Relaxed point defects in Zn6Mg4Al5NaLi4Te20 (I-4)

Each is one defect in a periodic cell, named by the atoms that it adds and removes. Nearby atoms may have rearranged, and its site needn't be the most stable one. Unless it was free, the lattice is the bulk crystal's, which may come from another functional.

One interstitial Te atom (Al10Li8Mg8Na2Te41Zn12, charge -2), loosely relaxed in r2SCAN:
81
Lattice="0 0 12.3739 14.0708 0 0 0 14.0708 0" pbc="T T T"
Al 12.76 4.16 0.006
Al 1.359 9.921 0.018
Mg 5.501 11.334 0.034
Al 9.721 12.576 0.014
Mg 2.876 5.606 0.134
Al 7.037 7.05 0.054
Mg 11.252 8.428 0.124
Al 4.041 1.47 0.308
Te 1.36 0.75 0.848
Te 6.444 2.62 1.257
Te 11.783 13.344 1.423
Te 10.788 3.479 1.59
Te 9.027 7.698 1.65
Te 13.488 9.129 1.626
Te 3.25 10.773 1.598
Te 7.771 11.813 1.59
Te 0.652 4.86 1.65
Te 5.046 6.502 1.669
Zn 2.213 13.045 2.57
Te 4.011 0.804 2.889
Li 1.687 2.545 3.009
Na 6.903 0.182 3.091
Zn 11.361 1.345 3.068
Zn 5.701 4.338 3.1
Li 9.881 5.568 3.129
Zn 0.085 7.016 3.109
Li 12.647 11.3 3.079
Li 4.249 8.699 3.183
Zn 8.337 9.752 3.2
Te 13.456 1.996 4.57
Te 12.016 6.445 4.598
Te 10.478 10.483 4.574
Te 0.698 12.155 4.572
Te 9.3 0.85 4.699
Te 3.643 3.79 4.701
Te 7.765 4.882 4.722
Te 2.148 7.712 4.655
Te 6.418 9.015 4.882
Te 5.073 12.685 5.055
Mg 4.307 1.175 5.894
Mg 12.73 4.196 6.15
Al 11.238 8.472 6.084
Mg 1.593 10.015 6.145
Al 0.013 0.024 6.191
Al 8.458 2.833 6.218
Al 2.963 5.743 6.227
Zn 7.105 6.913 6.297
Mg 9.782 12.642 6.253
Al 5.826 10.945 6.636
Te 13.247 9.321 7.515
Te 2.07 0.692 7.688
Te 6.428 2.016 7.684
Te 10.46 3.592 7.74
Te 0.936 4.815 7.653
Te 9.274 7.73 7.695
Te 12.052 13.381 7.735
Te 4.961 6.344 7.848
Te 3.648 10.416 8.029
Te 7.789 11.891 8.078
Li 11.063 1.38 9.162
Na 0 7.096 9.215
Zn 12.563 11.218 9.192
Zn 1.45 2.75 9.274
Li 5.614 4.098 9.312
Zn 9.893 5.699 9.257
Zn 6.954 0.02 9.368
Li 8.498 9.69 9.425
Li 2.806 12.703 9.369
Zn 4.267 8.332 9.465
Te 13.187 2.294 10.538
Te 7.761 5.162 10.711
Te 0.542 11.816 10.703
Te 9.097 0.557 10.839
Te 3.457 3.418 10.88
Te 11.881 6.202 10.948
Te 6.333 9.075 10.925
Te 10.583 10.589 10.863
Te 2.188 7.845 11.009
Te 4.866 13.614 10.95
Zn 13.506 14.002 11.848
Mg 8.689 2.988 12.209

One interstitial Te atom (Al10Li8Mg8Na2Te41Zn12, charge -1, atomic moments summing to 0.6 μB), relaxed in r2SCAN:
81
Lattice="0 0 12.3739 14.0708 0 0 0 14.0708 0" pbc="T T T"
Al 12.741 4.163 0.032
Mg 5.516 11.316 0.009
Al 9.731 12.577 0.01
Mg 2.872 5.631 0.105
Al 7.032 7.052 0.051
Mg 11.248 8.418 0.102
Al 4.171 1.468 0.206
Te 1.415 0.838 0.873
Te 6.46 2.546 1.339
Te 11.769 13.327 1.484
Te 10.774 3.485 1.618
Te 0.646 4.903 1.63
Te 9.027 7.698 1.638
Te 13.484 9.122 1.607
Te 3.253 10.712 1.557
Te 7.773 11.809 1.572
Te 5.044 6.476 1.663
Zn 2.113 12.894 2.505
Te 3.884 0.681 2.745
Li 1.609 2.663 3.036
Na 6.907 0.123 3.129
Zn 11.347 1.361 3.089
Zn 5.714 4.341 3.117
Li 9.883 5.588 3.14
Zn 0.06 7.03 3.116
Li 12.628 11.257 3.087
Li 4.234 8.652 3.179
Zn 8.358 9.754 3.174
Te 13.45 2.004 4.575
Te 12.012 6.451 4.617
Te 10.476 10.477 4.585
Te 0.668 12.136 4.573
Te 9.292 0.867 4.711
Te 3.651 3.729 4.685
Te 7.766 4.902 4.726
Te 2.141 7.669 4.655
Te 6.404 9.08 4.841
Te 4.972 12.836 5.055
Mg 4.294 1.262 6.061
Al 11.231 8.475 6.108
Mg 1.568 9.973 6.139
Al 0.018 0.035 6.188
Al 8.478 2.858 6.232
Mg 12.73 4.206 6.163
Al 2.96 5.698 6.222
Mg 9.825 12.659 6.245
Zn 7.098 6.965 6.27
Al 5.844 11.035 6.563
Te 13.244 9.333 7.54
Te 2.047 0.684 7.73
Te 6.466 2.061 7.735
Te 0.944 4.792 7.669
Te 9.255 7.73 7.705
Te 12.071 13.404 7.745
Te 10.48 3.591 7.763
Te 4.963 6.352 7.81
Te 3.672 10.451 7.956
Te 7.805 11.91 8.04
Li 11.112 1.397 9.204
Na 14.04 7.075 9.208
Zn 12.584 11.254 9.203
Zn 1.458 2.743 9.303
Li 5.623 4.147 9.304
Zn 9.856 5.685 9.267
Li 2.818 12.684 9.349
Zn 7 0.025 9.351
Zn 4.278 8.361 9.4
Li 8.504 9.712 9.416
Te 13.242 2.236 10.64
Te 7.744 5.135 10.745
Te 0.571 11.832 10.726
Te 9.12 0.563 10.85
Te 3.49 3.43 10.871
Te 11.864 6.175 10.942
Te 2.197 7.847 10.941
Te 6.331 9.066 10.898
Te 10.598 10.603 10.856
Te 4.897 13.588 10.899
Zn 13.497 13.912 11.947
Mg 8.684 2.969 12.241
Al 1.348 9.875 12.363

One interstitial Mg atom (Al10Li8Mg9Na2Te40Zn12, charge +1, atomic moments summing to 0.5 μB), loosely relaxed in r2SCAN:
81
Lattice="0 0 12.3739 14.0708 0 0 0 14.0708 0" pbc="T T T"
Zn 14.068 0.001 0.046
Al 12.594 4.138 0.011
Mg 2.88 5.639 0.007
Al 7.035 7.029 0.04
Mg 11.228 8.405 0.041
Al 1.464 9.931 0.052
Te 2.136 0.696 1.5
Te 6.117 2.255 1.492
Te 0.622 4.846 1.451
Te 13.507 9.132 1.538
Te 7.921 11.791 1.454
Te 11.931 13.352 1.501
Te 10.632 3.427 1.597
Te 5.028 6.371 1.626
Te 9.033 7.699 1.622
Te 3.439 10.634 1.618
Zn -0.001 6.941 2.857
Zn 11.307 1.34 3.06
Li 1.431 2.808 3.067
Zn 5.657 4.288 3.118
Li 9.764 5.536 3.078
Li 4.273 8.517 3.087
Zn 8.417 9.791 3.131
Li 12.613 11.217 3.091
Zn 2.765 12.722 3.075
Na 7.045 14.054 3.074
Te 12.021 6.378 4.484
Te 13.407 1.939 4.563
Te 3.558 3.586 4.591
Te 2.079 7.609 4.605
Te 10.487 10.44 4.62
Te 0.675 12.095 4.56
Te 9.285 0.887 4.715
Te 7.679 4.904 4.707
Te 6.341 9.176 4.693
Te 4.794 13.193 4.719
Mg 12.533 4.065 6.066
Mg 4.244 1.393 6.224
Al 8.437 2.866 6.216
Al 2.892 5.554 6.151
Zn 6.912 7.019 6.197
Mg 1.588 10.055 6.181
Al 5.676 11.221 6.221
Mg 9.851 12.662 6.193
Al 14.067 14.048 6.182
Mg 13.959 7.112 6.269
Al 11.034 8.438 6.33
Te 0.785 4.818 7.633
Te 1.983 0.723 7.748
Te 4.817 6.345 7.715
Te 13.459 9.403 7.703
Te 6.459 2.096 7.768
Te 10.414 3.572 7.794
Te 8.873 7.663 7.781
Te 3.728 10.556 7.826
Te 7.651 11.99 7.767
Te 12.083 13.352 7.76
Li 5.607 4.213 9.24
Zn 7.044 -0.001 9.289
Li 11.215 1.386 9.263
Zn 9.64 5.64 9.273
Zn 4.335 8.449 9.284
Li 8.432 9.867 9.281
Li 2.833 12.694 9.287
Zn 1.352 2.636 9.429
Zn 12.736 11.429 9.437
Na 14.056 7.088 9.553
Te 3.462 3.43 10.746
Te 9.139 0.546 10.812
Te 6.379 9.032 10.84
Te 10.629 10.604 10.76
Te 4.934 13.519 10.804
Te 13.32 2.086 10.874
Te 7.635 4.992 10.86
Te 11.708 6.108 10.899
Te 2.336 7.957 10.945
Te 0.746 11.98 10.913
Al 4.155 1.439 12.335
Mg 5.625 11.269 12.335
Al 9.91 12.604 12.328
Mg 8.417 2.77 12.363

One interstitial Al atom (Al11Li8Mg8Na2Te40Zn12, charge +3), relaxed in r2SCAN:
81
Lattice="0 0 12.3739 14.0708 0 0 0 14.0708 0" pbc="T T T"
Al 7.077 7.035 0.013
Mg 11.28 8.417 0.014
Al 1.412 9.899 0.026
Zn 14.03 14.047 0.011
Al 12.588 4.151 0.053
Mg 2.812 5.651 0.091
Te 2.102 0.738 1.473
Te 6.141 2.274 1.474
Te 7.925 11.788 1.479
Te 11.932 13.368 1.518
Te 10.597 3.453 1.6
Te 0.549 4.892 1.553
Te 5.053 6.416 1.571
Te 9.08 7.677 1.575
Te 13.523 9.108 1.576
Te 3.452 10.542 1.565
Zn 2.756 12.694 2.792
Na 7.129 0.043 3.022
Zn 11.248 1.359 3.041
Li 12.518 11.162 2.976
Li 1.433 2.84 3.092
Zn 5.695 4.347 3.061
Li 9.861 5.59 3.128
Zn 14.034 6.972 3.06
Zn 8.493 9.753 3.064
Li 4.234 8.449 3.159
Te 13.353 2.01 4.521
Te 3.6 3.653 4.521
Te 11.969 6.459 4.621
Te 2.098 7.512 4.563
Te 6.415 9.121 4.633
Te 10.507 10.458 4.62
Te 7.724 4.904 4.676
Te 0.758 12.081 4.65
Te 4.772 13.162 4.716
Te 9.288 0.876 4.755
Mg 12.589 4.196 6.123
Mg 1.258 9.58 6.122
Al 13.894 0.093 6.152
Mg 4.364 1.608 6.171
Al 8.49 2.899 6.223
Al 2.893 5.572 6.152
Zn 7.113 7.019 6.176
Al 11.171 8.438 6.155
Al 5.791 11.087 6.196
Mg 9.849 12.653 6.219
Al 2.761 12.602 6.297
Te 2.025 0.65 7.621
Te 0.908 4.579 7.569
Te 4.902 6.419 7.648
Te 3.576 10.514 7.648
Te 9.172 7.696 7.706
Te 13.141 9.259 7.707
Te 6.508 2.123 7.79
Te 10.461 3.577 7.799
Te 7.617 11.979 7.791
Te 12.062 13.379 7.792
Na 14.052 6.869 9.141
Li 5.634 4.287 9.203
Li 8.503 9.831 9.231
Zn 7.056 0.026 9.317
Li 11.222 1.436 9.272
Zn 9.781 5.646 9.298
Zn 12.679 11.306 9.331
Li 2.816 12.645 9.444
Zn 1.304 3.057 9.635
Zn 4.359 8.091 9.576
Te 9.155 0.558 10.813
Te 3.539 3.481 10.799
Te 7.69 5.047 10.79
Te 6.406 9.053 10.797
Te 10.604 10.624 10.781
Te 4.945 13.522 10.812
Te 13.338 2.098 10.887
Te 11.835 6.131 10.891
Te 2.148 7.879 10.873
Te 0.665 11.933 10.884
Al 4.177 1.45 12.343
Mg 8.427 2.82 12.316
Mg 5.657 11.271 12.33
Al 9.91 12.616 12.337

Te in place of one Na atom (Al10Li8Mg8NaTe41Zn12, charge +1), loosely relaxed in r2SCAN:
80
Lattice="0 0 12.3739 14.0708 0 0 0 14.0708 0" pbc="T T T"
Al 12.569 4.179 0.018
Al 7.034 7.015 0.003
Al 9.896 12.625 0.007
Zn 14.035 0.008 0.055
Mg 2.77 5.527 0.088
Al 1.355 9.966 0.084
Te 2.11 0.673 1.525
Te 6.124 2.261 1.477
Te 7.904 11.801 1.505
Te 11.925 13.375 1.547
Te 10.607 3.461 1.602
Te 0.511 4.905 1.579
Te 4.999 6.38 1.555
Te 9.033 7.665 1.575
Te 13.443 9.116 1.559
Te 3.404 10.597 1.581
Na 7.039 0.015 3.109
Zn 11.318 1.396 3.084
Li 1.422 2.812 3.087
Zn 5.64 4.312 3.083
Li 9.835 5.584 3.13
Zn 14.062 7.026 3.067
Li 4.228 8.476 3.109
Zn 8.401 9.739 3.09
Li 12.641 11.236 3.107
Zn 2.72 12.678 3.087
Te 13.398 1.991 4.625
Te 3.58 3.599 4.578
Te 11.971 6.444 4.626
Te 2.098 7.595 4.579
Te 10.474 10.432 4.591
Te 0.685 12.044 4.636
Te 9.301 0.883 4.732
Te 7.695 4.892 4.677
Te 6.352 9.151 4.69
Te 4.765 13.171 4.703
Al 2.928 5.622 6.096
Al 11.067 8.393 6.122
Mg 4.227 1.395 6.208
Al 8.438 2.865 6.225
Mg 12.538 4.176 6.15
Zn 7.029 7.01 6.175
Mg 1.476 9.796 6.175
Al 5.62 11.197 6.21
Mg 9.828 12.65 6.216
Al 14.062 14.051 6.189
Te 13.066 9.521 7.522
Te 0.911 4.676 7.593
Te 4.897 6.352 7.697
Te 9.13 7.667 7.725
Te 1.975 0.722 7.758
Te 6.447 2.085 7.763
Te 10.41 3.553 7.814
Te 3.633 10.521 7.798
Te 7.6 11.971 7.762
Te 12.055 13.389 7.765
Te 0.715 7.41 8.672
Zn 4.441 8.472 9.221
Li 8.503 9.862 9.227
Li 11.218 1.408 9.302
Li 5.605 4.207 9.253
Zn 9.802 5.633 9.345
Li 2.823 12.681 9.293
Zn 7.031 14.067 9.298
Zn 1.343 2.666 9.435
Zn 12.636 11.431 9.432
Te 9.125 0.543 10.829
Te 3.456 3.411 10.782
Te 7.693 5.023 10.805
Te 11.923 6.131 10.801
Te 6.441 9.051 10.813
Te 10.591 10.623 10.823
Te 4.926 13.498 10.819
Te 13.327 2.104 10.903
Te 0.687 11.969 10.882
Te 2.442 7.971 11.003
Mg 8.419 2.799 12.347
Mg 11.24 8.334 12.349
Mg 5.633 11.259 12.347
Al 4.142 1.41 12.363

Te in place of one Na atom (Al10Li8Mg8NaTe41Zn12, charge +3), relaxed in r2SCAN:
80
Lattice="0 0 12.3739 14.0708 0 0 0 14.0708 0" pbc="T T T"
Al 12.706 4.062 0.087
Mg 2.865 5.503 0.084
Mg 11.205 8.56 0.083
Al 1.363 10.001 0.081
Zn -0.001 14.068 0.064
Te 2.133 0.669 1.514
Te 6.137 2.275 1.495
Te 7.932 11.789 1.495
Te 11.934 13.398 1.515
Te 10.653 3.491 1.575
Te 0.587 4.938 1.576
Te 5.031 6.386 1.575
Te 9.037 7.675 1.572
Te 13.481 9.126 1.575
Te 3.414 10.576 1.573
Zn 11.346 1.401 3.074
Li 1.447 2.798 3.068
Zn 5.635 4.31 3.11
Li 9.838 5.591 3.118
Zn -0.001 7.033 3.096
Li 4.234 8.476 3.114
Zn 8.437 9.754 3.11
Li 12.627 11.267 3.064
Zn 2.72 12.666 3.073
Na 7.037 14.069 3.095
Te 13.427 2.002 4.605
Te 3.545 3.618 4.613
Te 11.976 6.444 4.614
Te 2.095 7.622 4.611
Te 10.527 10.449 4.606
Te 0.641 12.066 4.608
Te 9.315 0.897 4.692
Te 7.707 4.9 4.669
Te 6.363 9.163 4.667
Te 4.756 13.165 4.686
Mg 12.548 4.165 6.101
Al 2.972 5.669 6.104
Zn 7.034 7.032 6.123
Al 11.103 8.402 6.102
Mg 1.513 9.898 6.105
Al 14.068 -0.001 6.181
Mg 4.258 1.391 6.197
Al 8.442 2.858 6.192
Al 5.626 11.203 6.192
Mg 9.814 12.67 6.199
Te 0.908 4.684 7.645
Te 13.153 9.385 7.638
Te 1.991 0.732 7.732
Te 6.471 2.089 7.744
Te 4.944 6.33 7.697
Te 9.127 7.738 7.689
Te 7.596 11.977 7.744
Te 12.078 13.336 7.736
Te 10.446 3.519 7.782
Te 3.619 10.543 7.782
Zn 9.681 5.619 9.109
Zn 4.378 8.448 9.121
Li 11.232 1.361 9.294
Li 5.676 4.192 9.265
Te 0 7.024 9.277
Li 8.4 9.875 9.263
Li 2.839 12.703 9.292
Zn 7.034 14.069 9.277
Zn 1.415 2.633 9.446
Zn 12.654 11.429 9.444
Te 9.126 0.561 10.807
Te 3.512 3.404 10.773
Te 7.776 5.043 10.823
Te 6.298 9.025 10.818
Te 10.557 10.66 10.775
Te 4.943 13.502 10.81
Te 13.366 2.09 10.871
Te 11.732 6.126 10.911
Te 2.347 7.936 10.933
Te 0.703 11.978 10.867
Al 4.177 1.401 12.365
Mg 8.432 2.775 12.356
Al 7.033 7.034 12.372
Mg 5.639 11.288 12.357
Al 9.893 12.663 12.365

Te in place of one Na atom (Al10Li8Mg8NaTe41Zn12, charge -1), loosely relaxed in r2SCAN:
80
Lattice="0 0 12.3739 14.0708 0 0 0 14.0708 0" pbc="T T T"
Al 1.131 10.329 0.43
Te 7.781 11.688 1.339
Te 6.142 2.143 1.432
Te 2.04 0.751 1.518
Te 10.655 3.508 1.518
Te 0.558 5.068 1.461
Te 5.032 6.256 1.506
Te 9.037 7.671 1.516
Te 11.837 13.428 1.495
Te 13.238 9.239 1.727
Te 3.321 10.887 1.893
Li 1.339 2.932 2.989
Zn 5.652 4.206 3.03
Li 4.164 8.451 2.995
Zn 8.408 9.76 3.043
Zn 11.295 1.443 3.062
Li 9.894 5.609 3.062
Zn 14.047 7.09 3.08
Na 7.023 13.935 3.054
Li 12.53 11.396 3.194
Zn 2.681 12.961 3.32
Te 3.544 3.519 4.498
Te 7.763 4.809 4.55
Te 13.372 2.021 4.611
Te 11.959 6.483 4.612
Te 2.095 7.601 4.591
Te 6.327 9.149 4.602
Te 10.426 10.468 4.628
Te 9.267 0.867 4.685
Te 0.617 12.085 4.718
Te 4.798 13.261 4.848
Al 2.887 5.53 6.037
Zn 7.141 6.984 5.99
Al 14.001 0.028 6.231
Al 8.459 2.856 6.202
Mg 12.642 4.256 6.157
Al 11.221 8.486 6.182
Mg 1.321 9.773 6.229
Al 5.558 11.135 6.217
Mg 9.799 12.667 6.235
Mg 4.181 1.465 6.311
Te 5.067 6.149 7.411
Te 0.895 4.813 7.614
Te 9.158 7.663 7.618
Te 1.943 0.653 7.805
Te 6.481 2.082 7.782
Te 10.455 3.549 7.762
Te 13.185 9.087 7.796
Te 3.595 10.365 7.778
Te 7.562 11.918 7.751
Te 12.021 13.361 7.793
Zn 4.252 8.063 8.988
Li 8.447 9.771 9.208
Li 11.224 1.412 9.313
Zn 1.383 2.783 9.265
Li 5.639 4.206 9.277
Zn 9.889 5.681 9.264
Zn 12.653 11.225 9.253
Li 2.744 12.53 9.31
Zn 6.969 14.002 9.29
Te 1.9 7.06 9.794
Te 6.326 8.847 10.632
Te 12.047 6.255 10.665
Te 9.087 0.522 10.786
Te 13.361 2.217 10.837
Te 3.487 3.336 10.765
Te 7.798 4.995 10.761
Te 10.557 10.612 10.75
Te 4.868 13.382 10.809
Te 0.542 12.055 10.917
Te 2.776 8.672 11.861
Mg 2.756 5.706 12.159
Al 4.112 1.34 12.33
Mg 8.433 2.776 12.325
Al 12.619 4.296 12.302
Al 7.038 6.963 12.325
Mg 11.247 8.373 12.294
Mg 5.369 10.989 12.256
Al 9.828 12.584 12.321
Zn 13.951 0.114 12.362

Te in place of one Na atom (Al10Li8Mg8NaTe41Zn12, charge -3), loosely relaxed in r2SCAN:
80
Lattice="0 0 12.3739 14.0708 0 0 0 14.0708 0" pbc="T T T"
Al 9.884 12.669 0.005
Mg 2.991 5.309 0.196
Zn 14.068 0.383 0.351
Te 7.732 11.899 1.329
Te 9.041 7.68 1.397
Te 13.577 9.142 1.433
Te 6.194 2.132 1.493
Te 10.624 3.461 1.525
Te 3.349 10.491 1.457
Te 0.556 4.945 1.58
Te 11.866 13.47 1.621
Te 5.14 6.279 1.686
Te 2.282 0.775 1.768
Zn 8.117 9.742 2.779
Li 9.728 5.56 2.975
Zn 14.064 7.099 3.045
Li 12.679 11.203 3.033
Zn 5.672 4.158 3.148
Li 4.009 8.409 3.121
Zn 2.725 12.524 3.069
Zn 11.252 1.435 3.191
Li 1.413 2.918 3.159
Na 7.17 14.035 3.286
Te 10.241 10.306 4.101
Te 11.912 6.249 4.417
Te 13.421 2.028 4.648
Te 6.251 9.048 4.58
Te 3.539 3.628 4.662
Te 7.748 4.721 4.674
Te 0.692 11.987 4.726
Te 4.788 13.062 4.724
Te 1.912 7.692 4.809
Te 9.467 0.66 4.945
Al 10.818 8.253 5.664
Zn 6.906 6.878 6.094
Al 0.049 0.006 6.198
Mg 4.222 1.331 6.182
Al 8.552 2.723 6.246
Mg 12.741 4.251 6.235
Al 2.738 5.617 6.23
Al 5.666 11.061 6.227
Mg 10.395 11.935 6.408
Mg 1.052 9.783 6.688
Te 12.276 9.7 7.067
Te 9.004 7.583 7.512
Te 6.49 1.984 7.729
Te 4.863 6.259 7.653
Te 7.753 11.856 7.667
Te 2.019 0.733 7.782
Te 10.499 3.562 7.799
Te 3.681 10.415 7.807
Te 0.789 5.029 7.877
Te 12.215 13.497 7.903
Li 5.608 4.127 9.212
Zn 9.849 5.693 9.24
Li 8.653 9.77 9.205
Zn 7.087 13.922 9.227
Zn 1.345 2.854 9.274
Zn 4.289 8.283 9.309
Li 2.638 12.546 9.314
Li 11.3 1.49 9.386
Te 0.335 9.48 9.518
Zn 13.057 11.681 9.685
Te 7.728 4.974 10.718
Te 11.991 6.282 10.682
Te 6.459 8.953 10.706
Te 4.917 13.395 10.703
Te 9.128 0.565 10.782
Te 3.527 3.246 10.793
Te 10.709 10.8 10.79
Te 13.404 2.264 10.957
Te 2.579 7.47 11.073
Te 0.821 12.491 11.353
Al 1.408 9.799 11.956
Mg 5.523 11.125 12.216
Mg 8.426 2.789 12.314
Al 12.601 4.344 12.341
Al 7.02 6.948 12.302
Mg 11.349 8.491 12.262
Al 4.192 1.261 12.359

Te in place of one Na atom (Al10Li8Mg8NaTe41Zn12, charge +2, atomic moments summing to 0.6 μB), relaxed in r2SCAN:
80
Lattice="0 0 12.3739 14.0708 0 0 0 14.0708 0" pbc="T T T"
Al 12.672 4.139 0.029
Mg 11.248 8.46 0.023
Al 9.883 12.644 -0.001
Zn 14.056 0.003 0.064
Mg 2.845 5.499 0.107
Al 1.358 9.993 0.109
Te 2.128 0.674 1.52
Te 6.144 2.266 1.475
Te 7.908 11.797 1.503
Te 11.92 13.394 1.523
Te 10.649 3.498 1.564
Te 0.563 4.929 1.585
Te 5.043 6.384 1.569
Te 9.051 7.68 1.567
Te 13.464 9.128 1.59
Te 3.414 10.585 1.596
Na 7.02 0.002 3.11
Zn 11.328 1.411 3.062
Li 1.435 2.803 3.078
Zn 5.652 4.304 3.093
Li 9.829 5.59 3.12
Zn 14.069 7.03 3.098
Li 4.21 8.456 3.13
Zn 8.413 9.746 3.096
Li 12.613 11.264 3.081
Zn 2.722 12.677 3.081
Te 13.406 1.998 4.605
Te 3.572 3.605 4.583
Te 11.964 6.449 4.618
Te 2.078 7.603 4.64
Te 10.485 10.453 4.595
Te 0.645 12.074 4.603
Te 9.303 0.905 4.699
Te 7.699 4.901 4.683
Te 6.348 9.151 4.678
Te 4.75 13.159 4.708
Mg 12.525 4.166 6.108
Al 2.933 5.613 6.115
Al 11.071 8.409 6.102
Mg 1.454 9.887 6.123
Mg 4.239 1.394 6.203
Al 8.433 2.863 6.213
Zn 7.004 7.019 6.161
Al 5.6 11.183 6.21
Mg 9.808 12.673 6.202
Al 14.057 14.069 6.184
Te 0.89 4.609 7.596
Te 13.083 9.456 7.587
Te 1.988 0.701 7.744
Te 4.897 6.333 7.714
Te 9.12 7.704 7.698
Te 7.584 11.971 7.746
Te 12.057 13.372 7.749
Te 6.453 2.085 7.759
Te 10.43 3.527 7.796
Te 3.598 10.506 7.798
Te 0.459 7.216 8.905
Zn 9.785 5.64 9.203
Zn 4.381 8.446 9.21
Li 8.453 9.871 9.236
Li 11.227 1.384 9.308
Li 5.669 4.205 9.273
Li 2.825 12.675 9.296
Zn 7.023 14.06 9.287
Zn 1.396 2.626 9.436
Zn 12.635 11.443 9.439
Te 9.121 0.548 10.814
Te 3.496 3.403 10.774
Te 7.776 5.047 10.809
Te 11.875 6.164 10.829
Te 6.378 9.041 10.805
Te 10.566 10.645 10.799
Te 4.93 13.49 10.814
Te 13.359 2.095 10.884
Te 0.69 11.97 10.882
Te 2.398 7.951 11.036
Mg 8.44 2.791 12.342
Al 4.166 1.402 12.361
Al 7.052 7.033 12.368
Mg 5.632 11.262 12.354

Te in place of one Na atom (Al10Li8Mg8NaTe41Zn12, charge -2, atomic moments summing to 0.5 μB), relaxed in r2SCAN:
80
Lattice="0 0 12.3739 14.0708 0 0 0 14.0708 0" pbc="T T T"
Al 9.908 12.633 0.004
Mg 2.898 5.435 0.126
Zn 0.046 0.217 0.272
Te 9.028 7.66 1.438
Te 7.781 11.866 1.363
Te 6.172 2.181 1.509
Te 13.509 9.125 1.475
Te 3.34 10.508 1.5
Te 10.628 3.422 1.554
Te 0.553 4.943 1.579
Te 5.077 6.318 1.639
Te 11.921 13.402 1.598
Te 2.252 0.737 1.707
Zn 8.145 9.724 2.841
Li 9.749 5.538 2.999
Li 1.431 2.891 3.129
Zn 5.634 4.221 3.136
Zn 14.054 7.076 3.071
Li 4.032 8.424 3.137
Li 12.673 11.184 3.112
Zn 2.753 12.55 3.087
Zn 11.318 1.397 3.155
Na 7.154 14.054 3.221
Te 10.25 10.295 4.22
Te 11.916 6.236 4.462
Te 13.441 2.016 4.644
Te 6.259 9.055 4.619
Te 3.534 3.634 4.662
Te 7.729 4.753 4.671
Te 0.73 12.003 4.72
Te 4.815 13.094 4.713
Te 1.938 7.666 4.785
Te 9.45 0.692 4.879
Al 10.832 8.202 5.769
Zn 6.928 6.889 6.129
Al 0.065 0.003 6.199
Mg 4.238 1.353 6.177
Al 8.542 2.744 6.236
Al 2.739 5.609 6.245
Al 5.668 11.099 6.219
Mg 12.75 4.219 6.256
Mg 10.226 12.227 6.312
Mg 1.162 9.761 6.621
Te 12.36 9.842 6.917
Te 9.029 7.573 7.595
Te 6.498 1.998 7.732
Te 4.862 6.282 7.679
Te 7.729 11.878 7.702
Te 2.03 0.764 7.773
Te 10.494 3.538 7.801
Te 3.688 10.465 7.813
Te 0.785 5.033 7.893
Te 12.215 13.489 7.894
Li 5.616 4.137 9.217
Li 8.622 9.783 9.226
Zn 1.349 2.862 9.284
Zn 9.845 5.634 9.285
Zn 4.336 8.353 9.278
Te 0.095 9.221 9.273
Li 2.8 12.659 9.263
Zn 7.098 13.96 9.25
Li 11.308 1.477 9.396
Zn 12.994 11.56 9.598
Te 11.988 6.189 10.726
Te 6.451 8.976 10.744
Te 9.153 0.551 10.806
Te 3.512 3.322 10.795
Te 7.719 4.966 10.751
Te 10.705 10.736 10.795
Te 4.954 13.445 10.76
Te 13.432 2.184 10.958
Te 2.484 7.655 10.986
Te 0.865 12.316 11.172
Al 1.351 9.818 12.088
Mg 8.423 2.773 12.336
Al 7.014 6.953 12.32
Mg 11.313 8.415 12.273
Mg 5.526 11.153 12.27
Al 4.185 1.332 12.364
Al 12.607 4.252 12.368

Te in place of one Li atom (Al10Li7Mg8Na2Te41Zn12, charge +1), loosely relaxed in r2SCAN:
80
Lattice="0 0 12.3739 14.0708 0 0 0 14.0708 0" pbc="T T T"
Al 4.173 1.358 0.031
Al 12.616 4.169 0.026
Al 7.109 7.046 0.018
Mg 11.257 8.456 0.02
Al 1.422 9.935 0.042
Mg 5.64 11.258 0.006
Mg 2.826 5.746 0.126
Te 6.165 2.265 1.447
Te 2.113 0.648 1.51
Te 7.919 11.848 1.502
Te 11.955 13.372 1.507
Te 10.647 3.472 1.606
Te 0.557 4.935 1.552
Te 5.085 6.411 1.593
Te 9.073 7.731 1.606
Te 13.494 9.145 1.553
Te 3.424 10.599 1.6
Zn 11.382 1.382 3.04
Li 1.412 2.808 3.027
Na 6.997 0.023 3.149
Zn 5.652 4.303 3.059
Li 9.868 5.615 3.107
Zn 14.024 7.037 3.059
Li 4.21 8.472 3.138
Zn 8.436 9.801 3.101
Li 12.624 11.234 3.069
Zn 2.709 12.652 3.09
Te 3.559 3.619 4.517
Te 13.42 2.002 4.603
Te 11.959 6.476 4.618
Te 2.051 7.613 4.574
Te 10.495 10.479 4.597
Te 0.634 12.049 4.604
Te 9.35 0.889 4.665
Te 7.715 4.911 4.657
Te 6.36 9.188 4.671
Te 4.711 13.181 4.729
Al 8.622 2.924 6.133
Mg 12.664 4.229 6.132
Al 2.791 5.585 6.061
Zn 7.184 7.087 6.108
Al 11.202 8.484 6.147
Mg 1.378 9.838 6.148
Mg 4.101 1.455 6.199
Al 5.591 11.203 6.216
Mg 9.864 12.678 6.213
Al 14.041 14.051 6.169
Te 6.637 1.72 7.46
Te 4.841 6.529 7.531
Te 0.878 4.757 7.654
Te 9.193 7.725 7.703
Te 13.173 9.308 7.668
Te 7.616 11.94 7.741
Te 1.957 0.622 7.776
Te 10.484 3.62 7.802
Te 3.611 10.449 7.772
Te 12.059 13.409 7.768
Te 4.913 3.803 8.613
Zn 1.185 2.654 9.244
Li 8.491 9.852 9.249
Li 11.186 1.421 9.259
Zn 9.761 5.68 9.332
Na 14.067 7.033 9.25
Zn 12.672 11.341 9.298
Li 2.806 12.593 9.285
Zn 4.31 8.506 9.413
Zn 7.095 13.928 9.41
Te 9.139 0.589 10.847
Te 7.694 5.089 10.806
Te 6.422 9.063 10.826
Te 10.599 10.662 10.781
Te 4.91 13.484 10.797
Te 13.271 2.094 10.879
Te 11.831 6.167 10.901
Te 2.235 7.932 10.903
Te 0.677 11.94 10.856
Te 3.143 3.35 10.959
Mg 8.457 2.895 12.322
Al 9.917 12.641 12.363
Zn 14.057 14.051 12.357
